Relaxed surfaces of SrFe2Si2 (I4/mmm)

Miller indices refer to the conventional cell with roughly a = 4.0 Å, c = 10.5 Å. A slab's termination, or an adsorbate's site, needn't be the most stable one. Unless it was free, the lattice is the bulk crystal's, which may come from another functional.

A (001) slab (12 Fe, 12 Si and 6 Sr atoms), relaxed in PBEsol:
30
Lattice="5.6622 0 0 0 5.6622 0 0 0 30.6416" pbc="T T F"
Sr 0 0 7.943
Si 2.831 0 9.295
Si 0 2.831 9.295
Fe 1.427 1.427 10.252
Fe 4.235 1.427 10.252
Fe 1.427 4.236 10.252
Fe 4.235 4.236 10.252
Si 0 0 11.256
Si 2.831 2.831 11.293
Sr 2.831 0 12.773
Sr 0 2.831 12.771
Si 0 0 14.295
Si 2.831 2.831 14.305
Fe 1.413 1.416 15.321
Fe 4.249 1.416 15.321
Fe 1.413 4.247 15.321
Fe 4.249 4.247 15.321
Si 2.831 0 16.337
Si 0 2.831 16.346
Sr 0 0 17.87
Sr 2.831 2.831 17.868
Si 2.831 0 19.349
Si 0 2.831 19.386
Fe 1.427 1.404 20.39
Fe 4.235 1.404 20.39
Fe 1.427 4.258 20.39
Fe 4.235 4.258 20.39
Si 0 0 21.346
Si 2.831 2.831 21.347
Sr 0 2.831 22.698

A (001) slab (6 Fe, 6 Si and 3 Sr atoms), relaxed in PBEsol with the first 5 atoms held:
15
Lattice="4.0038 0 0 0 4.0038 0 0 0 29.1124" pbc="T T F"
Si 2.002 2.002 12.781
Fe 2.002 0 13.792
Fe 0 2.002 13.792
Si 0 0 14.803
Sr 2.002 2.002 16.332
Si 0 0 7.795
Fe 2.002 0 8.698
Fe 0 2.002 8.698
Si 2.002 2.002 9.692
Sr 0 0 11.237
Si 0 0 17.847
Fe 2.002 0 18.87
Fe 0 2.002 18.87
Si 2.002 2.002 19.899
Sr 0 0 21.304

A (103) slab (12 Fe, 12 Si and 6 Sr atoms), relaxed in PBEsol:
30
Lattice="4.0038 0 0 -2.0019 7.8664 0 0 0 29.6222" pbc="T T F"
Fe 2.002 1.687 7.933
Sr 2.002 4.883 8.29
Si 0 7.421 8.306
Si 0 2.406 8.63
Fe 0 0.163 9.035
Fe 0 6.39 10.269
Si 0 4.193 10.746
Sr 2.002 1.714 10.959
Si 2.002 7.066 11.052
Fe 2.002 4.891 11.555
Fe 0 3.388 12.856
Si 0 1.204 13.397
Sr 0 6.549 13.522
Si 2.002 4.042 13.632
Fe 2.002 1.861 14.16
Fe 0 0.341 15.462
Si 2.002 6.027 15.99
Sr 0 3.519 16.1
Si 2.002 0.998 16.226
Fe 0 6.68 16.766
Fe 2.002 5.177 18.067
Si 2.002 3.002 18.57
Sr 0 0.488 18.663
Si 0 5.875 18.876
Fe 0 3.679 19.353
Fe 2.002 2.04 20.587
Si 0 7.662 20.992
Si 0 2.647 21.317
Sr 2.002 5.186 21.332
Fe 0 0.515 21.69

A (105) slab (24 Fe, 24 Si and 12 Sr atoms), relaxed in PBEsol:
60
Lattice="8.0076 0 0 -2.0019 11.225 0 0 0 26.2729" pbc="T T F"
Sr -0.001 0.234 7.835
Si 2.042 2.568 8.27
Si 5.966 2.57 8.272
Fe 2.014 4.721 8.389
Fe 5.994 4.724 8.397
Fe 0 2.976 9.07
Fe 4.003 2.99 9.163
Si 0.004 5.239 9.202
Si 4 5.243 9.271
Sr 2.001 7.702 9.472
Sr 6.007 7.655 9.542
Fe 2.019 1.143 9.964
Fe 5.989 1.143 9.965
Si 0.012 10.157 9.982
Si 3.991 10.157 9.986
Si 0 1.6 10.84
Fe 6.006 10.575 10.833
Si 4.003 1.616 10.911
Fe 2.001 10.606 10.855
Sr 1.992 4.062 11.368
Sr 6.015 4.061 11.37
Si 0.006 6.53 11.744
Si 3.998 6.519 11.734
Fe 0 8.782 11.735
Fe 4.004 8.776 11.734
Si 6.005 9.245 12.639
Si 2.003 9.258 12.643
Fe 2.004 7.011 12.674
Fe 6.003 7.002 12.67
Sr 1.993 0.514 13.137
Sr 6.015 0.514 13.136
Si 0.001 3.009 13.634
Si 4.003 2.996 13.63
Fe 4.001 5.243 13.598
Fe 0.002 5.252 13.603
Fe 2.002 3.477 14.539
Fe 6.006 3.472 14.538
Si 2.008 5.735 14.539
Si 6 5.724 14.528
Sr -0.01 8.193 14.903
Sr 4.014 8.192 14.904
Fe 4.004 1.648 15.418
Fe 0 1.679 15.44
Si 2.002 10.638 15.362
Si 6.005 10.654 15.433
Si 2.014 2.097 16.287
Si 5.993 2.097 16.29
Fe 0.017 11.11 16.308
Fe 3.987 11.111 16.309
Sr -0.002 4.599 16.731
Sr 4.005 4.552 16.801
Si 2.006 7.011 17.002
Si 6.002 7.015 17.071
Fe 2.002 9.264 17.11
Fe 6.005 9.278 17.203
Fe 0.012 7.53 17.876
Fe 3.991 7.533 17.884
Si 0.04 9.684 18.001
Si 3.964 9.686 18.003
Sr 0.001 0.795 18.438
